Relaxed crystal structures

HBO2 (R-3m), relaxed in HSE06:
{"group": "R-3m", "cell": {"a": 2.466, "c": 12.382}, "sites": [["H", "3a", 0, 0, 0], ["B", "3b", 0, 0, 0.5], ["O", "6c", 0, 0, 0.0968]]}
